Relaxed structures: P31c Si3N4(10-10) on R-3m KErS2(10-14)

3 cells of Si3N4(10-10) on 4 of KErS2(10-14), with [1-210] along [1-210]; the film is strained by +2.8% and +2.1% in the plane and −1.5% along its normal. The learned potential PET-MAD placed the film on the substrate, for up to three pairs of terminations. DFT then relaxed up to 6 Å on each side of the interface, with the rest of the substrate held and the rest of the film rigid, and the same atoms of each slab alone.

The interface (28 Er, 28 K, 144 N, 56 S and 108 Si atoms), relaxed in r2SCAN+rVV10:
364
Lattice="7.9591 0 0 0 17.1939 0 0 0 51.84" pbc="T T F"
K 0.006 6.032 6.547
K 3.986 6.032 6.547
S 1.993 8.497 6.544
S 5.972 8.497 6.544
K 0.006 14.629 6.547
K 3.986 14.629 6.547
S 1.993 17.093 6.544
S 5.972 17.093 6.544
Er 0 1.643 6.936
Er 3.98 1.643 6.936
S 1.992 3.563 6.902
S 5.971 3.563 6.902
Er 0 10.24 6.936
Er 3.98 10.24 6.936
S 1.992 12.16 6.902
S 5.971 12.16 6.902
S 0.001 1.759 9.585
S 3.98 1.759 9.585
S 0.001 10.355 9.585
S 3.98 10.355 9.585
Er 1.989 3.681 9.653
Er 5.969 3.681 9.653
K 1.992 7.913 9.655
K 5.971 7.913 9.655
Er 1.989 12.278 9.653
Er 5.969 12.278 9.653
K 1.992 16.509 9.655
K 5.971 16.509 9.655
S 0 5.531 9.831
S 3.979 5.531 9.831
S 0 14.128 9.831
S 3.979 14.128 9.831
S 1.99 3.672 12.435
S 5.969 3.672 12.435
S 1.99 12.269 12.435
S 5.969 12.269 12.435
K 0 1.228 12.622
K 3.979 1.228 12.622
Er 0 5.527 12.622
Er 3.979 5.527 12.622
K 0 9.825 12.622
K 3.979 9.825 12.622
Er 0 14.124 12.622
Er 3.979 14.124 12.622
S 1.99 7.382 12.808
S 5.969 7.382 12.808
S 1.99 15.979 12.808
S 5.969 15.979 12.808
S 0 5.514 15.348
S 3.979 5.514 15.348
S 0 14.111 15.348
S 3.979 14.111 15.348
K 1.99 3.071 15.534
K 5.969 3.071 15.534
Er 1.99 7.369 15.534
Er 5.969 7.369 15.534
K 1.99 11.668 15.534
K 5.969 11.668 15.534
Er 1.99 15.966 15.534
Er 5.969 15.966 15.534
S 0 0.627 15.72
S 3.979 0.627 15.72
S 0 9.224 15.72
S 3.979 9.224 15.72
S 1.99 7.356 18.261
S 5.969 7.356 18.261
S 1.99 15.953 18.261
S 5.969 15.953 18.261
Er 0 0.614 18.447
Er 3.979 0.614 18.447
K 0 4.913 18.447
K 3.979 4.913 18.447
Er 0 9.211 18.447
Er 3.979 9.211 18.447
K 0 13.51 18.447
K 3.979 13.51 18.447
S 1.99 2.469 18.633
S 5.969 2.469 18.633
S 1.99 11.066 18.633
S 5.969 11.066 18.633
S 3.954 9.173 21.094
S 7.947 9.169 21.103
S 3.971 0.646 21.262
S 7.958 0.634 21.25
Er 5.981 2.453 21.311
K 1.925 6.797 21.272
Er 1.913 11.005 21.29
K 5.994 6.853 21.395
Er 5.993 11.004 21.368
K 1.945 15.286 21.447
Er 1.964 2.512 21.464
S 3.948 12.882 21.493
K 5.958 15.309 21.454
S 7.928 12.843 21.645
S 4.05 4.314 21.667
S 7.89 4.317 21.767
S 1.986 10.782 23.929
S 5.901 10.91 23.997
K 3.937 8.728 24.07
Er 3.784 12.681 24.088
S 2.001 2.683 24.233
S 2.247 6.319 24.178
Er 3.902 4.437 24.307
S 1.835 14.411 24.438
S 6.037 2.685 24.454
S 6.333 7.069 24.464
Er 0.109 12.425 24.533
S 5.873 14.373 24.519
K 0.029 17.139 24.474
Er 0.325 4.744 24.651
K 3.458 17.018 24.899
K 1.067 8.462 25.948
Si 5.764 7.738 26.444
Si 5.709 2.159 26.517
Si 5.669 13.76 26.529
N 5.972 0.477 26.919
N 0.69 5.285 26.93
N 0.707 11.225 26.919
N 5.973 12.055 26.93
N 5.956 6.165 27.134
N 4.063 7.773 27.108
N 0.767 16.967 27.059
N 4.063 2.033 27.174
N 6.503 9.135 27.169
N 4.021 13.54 27.157
N 6.49 3.409 27.339
Si 7.117 10.836 27.363
N 6.52 14.945 27.351
N 3.392 4.86 27.502
Si 7.122 5.02 27.542
N 3.396 10.644 27.529
Si 7.2 16.562 27.493
N 3.414 16.366 27.605
Si 4.453 11.959 27.795
Si 4.481 0.458 27.857
Si 4.404 6.195 27.858
Si 1.765 5.042 28.249
Si 3.567 9.053 28.219
Si 1.761 10.874 28.222
Si 3.555 3.282 28.268
Si 3.536 14.776 28.286
Si 1.782 16.574 28.322
N 1.9 9.102 28.828
N 1.93 3.37 28.922
Si 6.424 9.03 28.941
N 1.926 14.856 28.957
Si 6.427 3.286 29.084
N 7.123 10.592 29.139
Si 6.442 14.788 29.07
N 7.171 4.838 29.294
N 7.174 16.334 29.282
N 4.844 0.542 29.529
N 7.338 1.917 29.521
N 4.773 3.307 29.511
N 4.789 6.249 29.529
N 1.997 6.347 29.492
N 7.319 7.655 29.456
N 4.785 9.026 29.461
N 4.816 11.988 29.484
N 1.997 12.089 29.529
N 7.331 13.39 29.508
N 4.785 14.759 29.507
N 2.025 0.633 29.589
Si 1.081 7.865 29.831
Si 1.1 2.123 29.876
Si 1.088 13.6 29.866
Si 6.488 0.487 30.047
Si 6.454 6.225 30.019
Si 6.471 11.947 29.991
Si 3.43 6.226 30.548
Si 3.458 11.96 30.527
Si 3.478 0.503 30.563
Si 4.453 9.07 31.14
Si 4.439 3.34 31.177
Si 4.444 14.793 31.167
N 3.534 4.796 31.532
N 3.496 7.67 31.528
N 3.555 10.526 31.52
N 3.508 13.386 31.545
N 3.563 16.258 31.536
N 3.521 1.932 31.567
N 0.836 2.414 31.597
N 0.834 8.125 31.569
N 0.834 13.864 31.596
N 6.542 6.309 31.738
N 6.556 12.022 31.722
N 6.55 0.576 31.758
N 5.989 3.436 32.025
N 5.989 9.168 32.025
N 5.989 14.899 32.025
Si 7.165 2.137 32.266
Si 7.165 7.869 32.266
Si 7.165 13.6 32.266
Si 2.203 2.144 32.654
Si 2.203 7.875 32.654
Si 2.203 13.607 32.654
Si 6.177 5.005 32.83
Si 6.177 10.736 32.83
Si 6.177 16.467 32.83
Si 3.186 5.003 33.21
Si 3.186 10.734 33.21
Si 3.186 16.465 33.21
N 2.012 0.572 33.453
N 2.012 6.303 33.453
N 2.012 12.035 33.453
N 2.553 3.455 33.76
N 4.791 5.305 33.85
N 2.553 9.186 33.76
N 4.791 11.036 33.85
N 2.553 14.917 33.76
N 4.791 16.768 33.85
N 7.564 1.919 33.95
N 7.487 4.803 33.972
N 7.564 7.651 33.95
N 7.487 10.534 33.972
N 7.564 13.382 33.95
N 7.487 16.265 33.972
Si 0.502 0.467 34.346
Si 0.502 6.198 34.346
Si 0.502 11.93 34.346
Si 7.437 3.338 34.937
Si 7.437 9.069 34.937
Si 7.437 14.801 34.937
Si 2.49 3.329 35.495
Si 5.029 4.976 35.537
Si 2.49 9.06 35.495
Si 5.029 10.707 35.537
Si 2.49 14.792 35.495
Si 5.029 16.439 35.537
N 5.864 3.424 35.739
N 5.864 9.155 35.739
N 5.864 14.886 35.739
N 0.838 0.465 36.046
N 0.833 3.328 36.039
N 3.34 4.785 36.021
N 0.838 6.197 36.046
N 0.833 9.059 36.039
N 3.34 10.516 36.021
N 0.838 11.928 36.046
N 0.833 14.79 36.039
N 3.34 16.248 36.021
N 3.341 1.917 36.061
N 3.341 7.649 36.061
N 3.341 13.38 36.061
N 5.866 0.563 36.35
N 5.866 6.294 36.35
N 5.866 12.025 36.35
Si 2.492 0.464 36.597
Si 5.025 2.11 36.557
Si 2.492 6.195 36.597
Si 5.025 7.841 36.557
Si 2.492 11.926 36.597
Si 5.025 13.573 36.557
Si 7.441 0.47 37.147
Si 7.441 6.201 37.147
Si 7.441 11.932 37.147
Si 0.498 3.331 37.739
Si 0.498 9.062 37.739
Si 0.498 14.793 37.739
N 7.486 1.932 38.113
N 7.559 4.782 38.131
N 7.486 7.664 38.113
N 7.559 10.513 38.131
N 7.486 13.395 38.113
N 7.559 16.245 38.131
N 4.794 2.439 38.245
N 4.794 8.17 38.245
N 4.794 13.901 38.245
N 2.55 0.587 38.334
N 2.55 6.318 38.334
N 2.55 12.049 38.334
N 2.01 3.436 38.632
N 2.01 9.168 38.632
N 2.01 14.899 38.632
Si 3.185 2.137 38.873
Si 3.185 7.869 38.873
Si 3.185 13.6 38.873
Si 6.182 2.144 39.261
Si 6.182 7.875 39.261
Si 6.182 13.607 39.261
Si 2.197 5.005 39.436
Si 2.197 10.736 39.436
Si 2.197 16.467 39.436
Si 7.165 5.003 39.817
Si 7.165 10.734 39.817
Si 7.165 16.465 39.817
N 5.992 0.572 40.06
N 5.992 6.303 40.06
N 5.992 12.035 40.06
N 6.532 3.455 40.367
N 6.532 9.186 40.367
N 6.532 14.917 40.367
N 3.51 4.798 40.526
N 0.812 5.305 40.457
N 3.51 10.529 40.526
N 0.812 11.036 40.457
N 3.51 16.261 40.526
N 0.812 16.768 40.457
N 3.554 1.933 40.552
N 3.554 7.664 40.552
N 3.554 13.396 40.552
Si 4.447 0.472 40.907
Si 4.447 6.203 40.907
Si 4.447 11.934 40.907
Si 3.445 3.369 41.529
Si 3.445 9.1 41.529
Si 3.445 14.832 41.529
Si 6.442 3.384 42.081
Si 6.442 9.115 42.081
Si 6.442 14.847 42.081
Si 1.067 5.006 42.193
Si 1.067 10.737 42.193
Si 1.067 16.468 42.193
N 1.975 3.494 42.48
N 1.975 9.225 42.48
N 1.975 14.956 42.48
N 4.775 0.443 42.578
N 4.794 3.395 42.589
N 7.298 4.832 42.602
N 4.775 6.174 42.578
N 4.794 9.127 42.589
N 7.298 10.563 42.602
N 4.775 11.905 42.578
N 4.794 14.858 42.589
N 7.298 16.295 42.602
N 7.117 2.038 42.887
N 7.117 7.77 42.887
N 7.117 13.501 42.887
Si 6.42 0.507 43.032
Si 6.42 6.238 43.032
Si 6.42 11.969 43.032
N 1.882 0.525 43.102
N 1.882 6.256 43.102
N 1.882 11.988 43.102
Si 3.483 0.447 43.754
Si 1.734 2.248 43.775
Si 3.483 6.178 43.754
Si 1.734 7.979 43.775
Si 3.483 11.909 43.754
Si 1.734 13.711 43.775
Si 4.375 3.273 44.254
Si 4.375 9.004 44.254
Si 4.375 14.735 44.254
N 3.355 1.991 44.483
N 3.355 7.722 44.483
N 3.355 13.453 44.483
Si 7.198 2.27 44.691
Si 7.198 8.002 44.691
Si 7.198 13.733 44.691
N 6.467 0.627 44.86
N 3.989 4.908 44.851
N 6.467 6.358 44.86
N 3.989 10.639 44.851
N 6.467 12.09 44.86
N 3.989 16.371 44.851
N 0.757 2.657 45.04
N 0.757 8.388 45.04
N 0.757 14.12 45.04
N 5.915 3.36 45.165
N 5.915 9.091 45.165
N 5.915 14.822 45.165
Si 5.626 5.015 45.278
Si 5.626 10.747 45.278
Si 5.626 16.478 45.278

The strained slab of P31c Si3N4(10-10) alone (144 N and 108 Si atoms), relaxed in r2SCAN+rVV10:
252
Lattice="7.9591 0 0 0 17.1939 0 0 0 32" pbc="T T F"
Si 5.643 2.143 6.733
Si 5.644 7.875 6.733
Si 5.643 13.606 6.733
N 5.931 0.491 6.868
N 5.931 6.223 6.868
N 5.931 11.954 6.869
N 0.765 5.508 6.981
N 0.766 11.239 6.982
N 0.765 16.97 6.982
N 4.004 2.035 7.178
N 6.481 3.482 7.165
N 4.005 7.767 7.178
N 6.482 9.213 7.165
N 4.004 13.498 7.178
N 6.481 14.945 7.165
Si 7.203 5.121 7.345
Si 7.204 10.852 7.345
Si 7.203 16.584 7.345
N 3.367 4.852 7.546
N 3.367 10.583 7.545
N 3.367 16.314 7.545
Si 4.391 0.406 7.775
Si 4.391 6.137 7.775
Si 4.391 11.868 7.775
Si 1.745 5.105 8.249
Si 1.746 10.836 8.249
Si 1.746 16.567 8.249
Si 3.494 3.304 8.27
Si 3.494 9.035 8.27
Si 3.494 14.766 8.27
N 1.891 3.384 8.922
N 1.891 9.115 8.922
N 1.891 14.847 8.922
Si 6.42 3.352 8.989
Si 6.421 9.083 8.99
Si 6.42 14.814 8.989
N 7.115 4.893 9.141
N 7.115 10.625 9.141
N 7.115 16.356 9.141
N 4.8 0.531 9.447
N 7.303 1.953 9.433
N 4.8 6.262 9.447
N 7.303 7.685 9.433
N 4.8 11.993 9.447
N 7.303 13.416 9.433
N 1.99 0.625 9.534
N 4.777 3.303 9.455
N 1.99 6.356 9.534
N 4.777 9.034 9.455
N 1.99 12.087 9.534
N 4.777 14.766 9.455
Si 1.073 2.127 9.821
Si 1.073 7.858 9.822
Si 1.073 13.59 9.822
Si 6.447 0.51 9.959
Si 6.447 6.242 9.959
Si 6.447 11.973 9.959
Si 3.448 0.506 10.504
Si 3.448 6.237 10.504
Si 3.448 11.969 10.504
Si 4.444 3.341 11.124
Si 4.444 9.072 11.124
Si 4.444 14.804 11.124
N 3.512 1.937 11.511
N 0.823 2.405 11.549
N 3.556 4.802 11.488
N 3.512 7.668 11.511
N 0.823 8.136 11.549
N 3.556 10.534 11.488
N 3.512 13.399 11.511
N 0.823 13.867 11.549
N 3.556 16.265 11.488
N 6.543 0.577 11.682
N 6.543 6.309 11.682
N 6.543 12.04 11.682
N 5.986 3.443 11.98
N 5.986 9.174 11.98
N 5.986 14.905 11.98
Si 7.161 2.144 12.221
Si 7.161 7.875 12.221
Si 7.161 13.606 12.221
Si 2.199 2.15 12.609
Si 2.199 7.881 12.609
Si 2.199 13.613 12.609
Si 6.173 5.011 12.785
Si 6.173 10.742 12.785
Si 6.173 16.473 12.785
Si 3.182 5.009 13.165
Si 3.182 10.74 13.165
Si 3.182 16.472 13.165
N 2.009 0.578 13.408
N 2.009 6.31 13.408
N 2.009 12.041 13.408
N 2.549 3.461 13.715
N 2.549 9.192 13.715
N 2.549 14.924 13.715
N 4.788 5.311 13.805
N 4.788 11.043 13.805
N 4.788 16.774 13.805
N 7.561 1.926 13.905
N 7.484 4.809 13.927
N 7.561 7.657 13.905
N 7.484 10.54 13.927
N 7.561 13.388 13.905
N 7.484 16.272 13.927
Si 0.498 0.473 14.302
Si 0.498 6.205 14.302
Si 0.498 11.936 14.302
Si 7.434 3.344 14.892
Si 7.434 9.076 14.892
Si 7.434 14.807 14.892
Si 2.487 3.335 15.45
Si 2.487 9.067 15.45
Si 2.487 14.798 15.45
Si 5.025 4.982 15.492
Si 5.025 10.714 15.492
Si 5.025 16.445 15.492
N 5.861 3.43 15.694
N 5.861 9.161 15.694
N 5.861 14.893 15.694
N 0.835 0.472 16.001
N 3.337 1.924 16.016
N 0.83 3.334 15.994
N 3.337 4.791 15.976
N 0.835 6.203 16.001
N 3.337 7.655 16.016
N 0.83 9.066 15.994
N 3.337 10.523 15.976
N 0.835 11.934 16.001
N 3.337 13.386 16.016
N 0.83 14.797 15.994
N 3.337 16.254 15.976
N 5.862 0.569 16.305
N 5.862 6.301 16.305
N 5.862 12.032 16.305
Si 5.022 2.116 16.512
Si 5.022 7.848 16.512
Si 5.022 13.579 16.512
Si 2.489 0.47 16.552
Si 2.489 6.201 16.552
Si 2.489 11.933 16.552
Si 7.437 0.476 17.102
Si 7.437 6.207 17.102
Si 7.437 11.939 17.102
Si 0.495 3.337 17.694
Si 0.495 9.068 17.694
Si 0.495 14.8 17.694
N 7.483 1.939 18.068
N 7.555 4.788 18.086
N 7.483 7.67 18.068
N 7.555 10.52 18.086
N 7.483 13.401 18.068
N 7.555 16.251 18.086
N 4.791 2.445 18.2
N 4.791 8.176 18.2
N 4.791 13.908 18.2
N 2.546 0.593 18.289
N 2.546 6.324 18.289
N 2.546 12.056 18.289
N 2.006 3.443 18.587
N 2.006 9.174 18.587
N 2.006 14.905 18.587
Si 3.181 2.144 18.828
Si 3.181 7.875 18.828
Si 3.181 13.606 18.828
Si 6.179 2.15 19.216
Si 6.179 7.881 19.216
Si 6.179 13.613 19.216
Si 2.193 5.011 19.392
Si 2.193 10.742 19.392
Si 2.193 16.473 19.392
Si 7.162 5.009 19.772
Si 7.162 10.74 19.772
Si 7.162 16.472 19.772
N 5.988 0.578 20.015
N 5.988 6.31 20.015
N 5.988 12.041 20.015
N 6.529 3.461 20.322
N 6.529 9.192 20.322
N 6.529 14.924 20.322
N 0.808 5.311 20.412
N 0.808 11.043 20.412
N 0.808 16.774 20.412
N 3.551 1.939 20.507
N 3.507 4.804 20.481
N 3.551 7.671 20.507
N 3.507 10.536 20.481
N 3.551 13.402 20.507
N 3.507 16.267 20.481
Si 4.444 0.478 20.862
Si 4.444 6.209 20.862
Si 4.444 11.941 20.862
Si 3.441 3.375 21.484
Si 3.441 9.107 21.484
Si 3.441 14.838 21.484
Si 6.438 3.39 22.037
Si 6.438 9.122 22.037
Si 6.438 14.853 22.037
Si 1.063 5.012 22.148
Si 1.063 10.743 22.148
Si 1.063 16.474 22.148
N 1.971 3.5 22.435
N 1.971 9.231 22.435
N 1.971 14.962 22.435
N 4.772 0.449 22.534
N 4.791 3.402 22.544
N 4.772 6.18 22.534
N 4.791 9.133 22.544
N 4.772 11.912 22.534
N 4.791 14.864 22.544
N 7.295 4.838 22.557
N 7.295 10.57 22.557
N 7.295 16.301 22.557
N 7.114 2.045 22.842
N 7.114 7.776 22.842
N 7.114 13.507 22.842
Si 6.417 0.513 22.987
Si 6.417 6.244 22.987
Si 6.417 11.976 22.987
N 1.878 0.531 23.057
N 1.878 6.263 23.057
N 1.878 11.994 23.057
Si 3.479 0.453 23.709
Si 1.731 2.254 23.73
Si 3.479 6.184 23.709
Si 1.731 7.986 23.73
Si 3.479 11.915 23.709
Si 1.731 13.717 23.73
Si 4.372 3.279 24.209
Si 4.372 9.01 24.209
Si 4.372 14.742 24.209
N 3.352 1.997 24.439
N 3.352 7.728 24.439
N 3.352 13.46 24.439
Si 7.195 2.277 24.646
Si 7.195 8.008 24.646
Si 7.195 13.739 24.646
N 6.463 0.633 24.815
N 3.985 4.914 24.806
N 6.463 6.364 24.815
N 3.985 10.646 24.806
N 6.463 12.096 24.815
N 3.985 16.377 24.806
N 0.753 2.663 24.995
N 0.753 8.395 24.995
N 0.753 14.126 24.995
N 5.912 3.366 25.12
N 5.912 9.097 25.12
N 5.912 14.828 25.12
Si 5.623 5.022 25.233
Si 5.623 10.753 25.233
Si 5.623 16.484 25.233

The interface (28 Er, 28 K, 144 N, 56 S and 108 Si atoms), relaxed in r2SCAN+rVV10:
364
Lattice="7.9591 0 0 0 17.1939 0 0 0 53.76" pbc="T T F"
K 0.006 6.032 6.781
K 3.986 6.032 6.781
S 1.993 8.497 6.777
S 5.972 8.497 6.777
K 0.006 14.629 6.781
K 3.986 14.629 6.781
S 1.993 17.093 6.777
S 5.972 17.093 6.777
S 1.992 3.563 7.135
S 5.971 3.563 7.135
S 1.992 12.16 7.135
S 5.971 12.16 7.135
Er 0 1.643 7.169
Er 3.98 1.643 7.169
Er 0 10.24 7.169
Er 3.98 10.24 7.169
S 0.001 1.759 9.819
S 3.98 1.759 9.819
S 0.001 10.355 9.819
S 3.98 10.355 9.819
Er 1.989 3.681 9.887
Er 5.969 3.681 9.887
K 1.992 7.913 9.888
K 5.971 7.913 9.888
Er 1.989 12.278 9.887
Er 5.969 12.278 9.887
K 1.992 16.509 9.888
K 5.971 16.509 9.888
S 0 5.531 10.064
S 3.979 5.531 10.064
S 0 14.128 10.064
S 3.979 14.128 10.064
S 1.99 3.672 12.669
S 5.969 3.672 12.669
S 1.99 12.269 12.669
S 5.969 12.269 12.669
K 0 1.228 12.855
K 3.979 1.228 12.855
Er 0 5.527 12.855
Er 3.979 5.527 12.855
K 0 9.825 12.855
K 3.979 9.825 12.855
Er 0 14.124 12.855
Er 3.979 14.124 12.855
S 1.99 7.382 13.041
S 5.969 7.382 13.041
S 1.99 15.979 13.041
S 5.969 15.979 13.041
S 0 5.514 15.582
S 3.979 5.514 15.582
S 0 14.111 15.582
S 3.979 14.111 15.582
K 1.99 3.071 15.768
K 5.969 3.071 15.768
Er 1.99 7.369 15.768
Er 5.969 7.369 15.768
K 1.99 11.668 15.768
K 5.969 11.668 15.768
Er 1.99 15.966 15.768
Er 5.969 15.966 15.768
S 0 0.627 15.954
S 3.979 0.627 15.954
S 0 9.224 15.954
S 3.979 9.224 15.954
S 1.99 7.356 18.494
S 5.969 7.356 18.494
S 1.99 15.953 18.494
S 5.969 15.953 18.494
Er 0 0.614 18.68
Er 3.979 0.614 18.68
K 0 4.913 18.68
K 3.979 4.913 18.68
Er 0 9.211 18.68
Er 3.979 9.211 18.68
K 0 13.51 18.68
K 3.979 13.51 18.68
S 1.99 2.469 18.867
S 5.969 2.469 18.867
S 1.99 11.066 18.867
S 5.969 11.066 18.867
S 3.981 0.571 21.375
S 7.952 0.598 21.379
K 1.976 15.377 21.442
S 3.97 9.22 21.48
S 7.944 9.236 21.46
K 5.965 15.407 21.512
Er 2.021 2.481 21.571
Er 5.928 2.47 21.576
Er 2.003 11.064 21.58
Er 5.92 11.117 21.643
K 2.002 6.732 21.706
S 7.936 12.931 21.75
K 5.931 6.682 21.78
S 0.007 4.32 21.919
S 3.971 4.303 21.892
S 3.943 12.95 21.932
S 5.97 2.135 24.185
S 2.031 2.298 24.167
S 1.926 14.799 24.329
S 5.901 11.423 24.386
Er 0.153 12.859 24.42
K 7.602 8.65 24.541
S 1.951 11.03 24.456
K 3.879 17.166 24.497
K 0.094 0.056 24.612
Er 7.909 3.969 24.598
K 3.929 8.361 24.789
Er 3.699 12.898 24.806
S 5.926 5.724 25.005
Er 4.078 3.823 25.094
S 1.974 5.603 25.748
N 0.145 2.3 26.714
N 0.061 13.38 26.73
S 5.96 15.976 26.785
N 0.027 7.59 26.867
N 5.422 3.176 27.044
N 5.455 8.912 27.009
N 2.895 13.693 27.037
N 2.885 2.671 27.086
N 2.687 8.385 27.191
Si 1.578 7.166 27.297
N 5.383 12.913 27.491
Si 1.52 1.978 27.567
Si 6.861 2.787 27.632
Si 6.849 8.393 27.64
Si 1.457 13.167 27.578
Si 6.715 13.971 27.583
Si 4.09 8.687 27.96
Si 4.186 2.783 28.103
Si 4.088 13.901 28.196
Si 5.105 16.909 28.675
Si 5.085 11.604 28.8
N 1.379 1.036 29.028
N 4.217 1.205 29.016
Si 5.021 5.684 28.988
N 1.417 6.573 29.041
N 4.151 10.104 29.045
N 4.147 15.498 29.049
N 4.147 4.213 29.15
N 4.199 7.117 29.125
N 1.335 12.456 29.129
N 7.055 2.631 29.33
N 7.086 14.138 29.298
N 7.078 8.375 29.361
N 6.631 5.502 29.525
N 4.082 12.796 29.512
N 6.62 11.274 29.561
N 6.604 16.977 29.599
Si 7.744 1.093 29.824
Si 7.832 6.849 29.758
Si 7.712 12.593 29.856
Si 2.826 1.094 30.116
Si 2.753 6.881 30.11
Si 2.648 12.577 30.323
Si 6.736 3.955 30.414
Si 6.709 9.705 30.397
Si 6.732 15.418 30.409
Si 3.711 9.769 30.699
Si 3.716 3.996 30.81
Si 3.721 15.387 30.759
N 2.6 2.647 30.99
N 2.566 8.433 30.958
N 2.506 14.165 31.078
N 3.074 5.551 31.304
N 2.936 11.217 31.349
N 3.072 16.977 31.265
N 5.341 3.703 31.416
N 5.303 9.489 31.396
N 5.331 15.161 31.41
N 0.204 1.292 31.487
N 0.088 4.149 31.537
N 0.22 7.019 31.47
N 0.166 12.778 31.522
N 0.054 9.89 31.553
N 0.052 15.633 31.562
Si 1.082 2.759 31.894
Si 1.071 8.511 31.882
Si 1.021 14.255 31.936
Si 0.032 5.639 32.488
Si 0.021 11.35 32.51
Si 0.017 17.097 32.506
Si 5.568 4.003 33.094
Si 3.03 5.65 33.052
Si 5.568 9.735 33.094
Si 3.03 11.381 33.052
Si 5.568 15.466 33.094
Si 3.03 17.113 33.052
N 6.403 5.556 33.296
N 6.403 11.287 33.296
N 6.403 17.018 33.296
N 3.88 1.331 33.618
N 1.378 2.783 33.603
N 3.88 4.194 33.578
N 1.373 5.651 33.596
N 3.88 7.062 33.618
N 1.378 8.514 33.603
N 3.88 9.925 33.578
N 1.373 11.383 33.596
N 3.88 12.793 33.618
N 1.378 14.245 33.603
N 3.88 15.657 33.578
N 1.373 17.114 33.596
N 6.405 2.685 33.907
N 6.405 8.416 33.907
N 6.405 14.148 33.907
Si 5.565 1.138 34.114
Si 5.565 6.869 34.114
Si 5.565 12.6 34.114
Si 3.031 2.784 34.154
Si 3.031 8.516 34.154
Si 3.031 14.247 34.154
Si 0.021 2.778 34.704
Si 0.021 8.51 34.704
Si 0.021 14.241 34.704
Si 1.038 5.649 35.296
Si 1.038 11.38 35.296
Si 1.038 17.111 35.296
N 0.067 1.316 35.67
N 0.139 4.197 35.688
N 0.067 7.047 35.67
N 0.139 9.928 35.688
N 0.067 12.778 35.67
N 0.139 15.66 35.688
N 5.333 0.809 35.802
N 5.333 6.54 35.802
N 5.333 12.272 35.802
N 3.089 2.661 35.891
N 3.089 8.392 35.891
N 3.089 14.124 35.891
N 2.549 5.543 36.189
N 2.549 11.274 36.189
N 2.549 17.005 36.189
Si 3.724 1.111 36.43
Si 3.724 6.842 36.43
Si 3.724 12.573 36.43
Si 6.722 1.104 36.818
Si 6.722 6.835 36.818
Si 6.722 12.567 36.818
Si 2.736 3.975 36.994
Si 2.736 9.706 36.994
Si 2.736 15.437 36.994
Si 7.705 3.977 37.374
Si 7.705 9.708 37.374
Si 7.705 15.439 37.374
N 6.531 2.676 37.617
N 6.531 8.407 37.617
N 6.531 14.138 37.617
N 7.072 5.524 37.924
N 7.072 11.256 37.924
N 7.072 16.987 37.924
N 1.351 3.674 38.014
N 1.351 9.405 38.014
N 1.351 15.137 38.014
N 4.124 1.329 38.114
N 4.047 4.176 38.136
N 4.124 7.06 38.114
N 4.047 9.908 38.136
N 4.124 12.791 38.114
N 4.047 15.639 38.136
Si 5.021 2.781 38.51
Si 5.021 8.512 38.51
Si 5.021 14.243 38.51
Si 3.997 5.641 39.101
Si 3.997 11.373 39.101
Si 3.997 17.104 39.101
Si 1.588 4.003 39.701
Si 7.009 5.65 39.659
Si 1.588 9.735 39.701
Si 7.009 11.381 39.659
Si 1.588 15.466 39.701
Si 7.009 17.113 39.659
N 2.424 5.556 39.903
N 2.424 11.287 39.903
N 2.424 17.018 39.903
N 7.86 1.331 40.224
N 5.357 2.783 40.21
N 7.859 4.194 40.185
N 5.352 5.651 40.203
N 7.86 7.062 40.224
N 5.357 8.514 40.21
N 7.859 9.925 40.185
N 5.352 11.383 40.203
N 7.86 12.793 40.224
N 5.357 14.245 40.21
N 7.859 15.657 40.185
N 5.352 17.114 40.203
N 2.426 2.685 40.514
N 2.426 8.416 40.514
N 2.426 14.148 40.514
Si 1.585 1.138 40.721
Si 1.585 6.869 40.721
Si 1.585 12.6 40.721
Si 7.011 2.784 40.761
Si 7.011 8.516 40.761
Si 7.011 14.247 40.761
Si 4.001 2.778 41.31
Si 4.001 8.51 41.31
Si 4.001 14.241 41.31
Si 5.022 5.644 41.891
Si 5.022 11.375 41.891
Si 5.022 17.107 41.891
N 4.048 1.305 42.273
N 4.144 4.179 42.305
N 4.048 7.037 42.273
N 4.144 9.911 42.305
N 4.048 12.768 42.273
N 4.144 15.642 42.305
N 1.344 0.828 42.409
N 1.344 6.56 42.409
N 1.344 12.291 42.409
N 7.059 2.681 42.505
N 7.059 8.412 42.505
N 7.059 14.144 42.505
N 6.528 5.548 42.779
N 6.528 11.279 42.779
N 6.528 17.01 42.779
Si 7.676 1.106 43.024
Si 7.676 6.837 43.024
Si 7.676 12.568 43.024
Si 2.757 1.058 43.411
Si 2.757 6.789 43.411
Si 2.757 12.521 43.411
Si 6.729 4.016 43.633
Si 6.729 9.748 43.633
Si 6.729 15.479 43.633
Si 3.784 3.981 43.993
Si 3.784 9.713 43.993
Si 3.784 15.444 43.993
N 2.604 2.659 44.23
N 2.604 8.39 44.23
N 2.604 14.121 44.23
N 3.117 5.509 44.501
N 3.117 11.241 44.501
N 3.117 16.972 44.501
N 0.108 1.392 44.686
Si 0.997 2.821 44.704
N 5.362 3.739 44.67
N 0.18 4.262 44.666
N 0.108 7.123 44.686
Si 0.997 8.552 44.704
N 5.362 9.47 44.67
N 0.18 9.993 44.666
N 0.108 12.855 44.686
Si 0.997 14.283 44.704
N 5.362 15.202 44.67
N 0.18 15.725 44.666
Si 0.083 0.024 45.864
Si 0.083 5.755 45.864
Si 0.083 11.487 45.864
Si 5.389 4.565 46.221
Si 5.389 10.296 46.221
Si 5.389 16.027 46.221
Si 2.823 5.408 46.252
Si 2.823 11.139 46.252
Si 2.823 16.87 46.252
N 6.563 5.595 46.555
N 6.563 11.326 46.555
N 6.563 17.057 46.555
N 1.422 0.216 46.803
N 1.422 5.947 46.803
N 1.422 11.678 46.803
N 3.916 4.419 46.925
N 3.916 10.15 46.925
N 3.916 15.881 46.925
